Relaxed point defects in C2SiBe2 (Pmm2)

Each is one defect in a periodic cell, named by the atoms that it adds and removes. Nearby atoms may have rearranged, and its site needn't be the most stable one. Unless it was free, the lattice is the bulk crystal's, which may come from another functional.

One interstitial H atom (Be28C28HSi14), relaxed in r2SCAN with the lattice free:
71
Lattice="21.5432 0 -4.3096 21.55 -3.082 0.0336 -43.1 -0.0001 -0.0673" pbc="T T T"
C -0.026 -3.081 -4.209
C 3.048 -3.081 -4.207
C 18.454 -3.081 -4.166
C 21.524 -3.081 -4.175
C 24.595 -3.081 -4.167
C 40.004 -3.081 -4.132
H 5.663 -3.08 -3.452
Be -9.234 -1.54 -3.352
Be 7.73 -3.081 -3.306
Be 10.781 -3.081 -3.318
Be 13.868 -3.081 -3.316
Be 29.286 -3.081 -3.29
Be 32.335 -3.081 -3.288
Be 35.418 -3.081 -3.283
Be -12.3 -1.545 -3.346
Be -6.068 -1.54 -3.3
Be 9.25 -1.535 -3.313
Be 12.316 -1.54 -3.318
Be 15.482 -1.54 -3.266
Be 27.599 -1.752 -3.176
Be 6.049 -1.327 -3.21
Si -3.119 -1.54 -3.12
Si -0.026 -1.54 -3.125
Si 3.059 -1.543 -3.129
Si 18.431 -1.54 -3.087
Si 21.524 -1.54 -3.092
Si 24.609 -1.536 -3.095
C -13.855 -1.551 -2.269
C -10.792 -1.541 -2.266
C -7.741 -1.54 -2.272
C 7.695 -1.529 -2.235
C 10.758 -1.539 -2.233
C 13.809 -1.54 -2.238
C -20.024 -1.539 -2.075
C -16.913 -1.537 -2.106
C -4.666 -1.54 -2.053
C 4.637 -1.543 -2.072
C -1.572 -1.54 -2.038
C 1.526 -1.541 -2.041
C 16.884 -1.54 -2.019
C 19.978 -1.54 -2.004
Be -13.788 -3.081 -1.177
Be -10.769 -3.081 -1.182
Be -7.75 -3.081 -1.195
Be 7.741 -3.081 -1.161
Be 13.8 -3.081 -1.161
Be -12.29 -1.538 -1.177
Be -9.254 -1.54 -1.179
Be -6.297 -1.54 -1.154
Be 10.78 -3.081 -1.148
Be 6.246 -1.571 -1.102
Be -15.304 -1.509 -1.136
Be 9.26 -1.541 -1.143
Be 12.296 -1.54 -1.146
Be 15.253 -1.54 -1.12
Si -4.559 -3.081 -0.985
Si -1.551 -3.081 -0.953
Si 1.504 -3.081 -0.96
Si 4.492 -3.081 -0.996
Si 16.991 -3.081 -0.951
Si 26.006 -3.081 -1.021
Si 19.999 -3.081 -0.92
Si 23.053 -3.081 -0.928
C -15.386 -3.081 -0.133
C -12.319 -3.081 -0.087
C -9.263 -3.081 -0.097
C -6.237 -3.081 -0.109
C 6.209 -3.081 -0.088
C 9.239 -3.081 -0.065
C 12.29 -3.081 -0.064
C 15.313 -3.081 -0.076
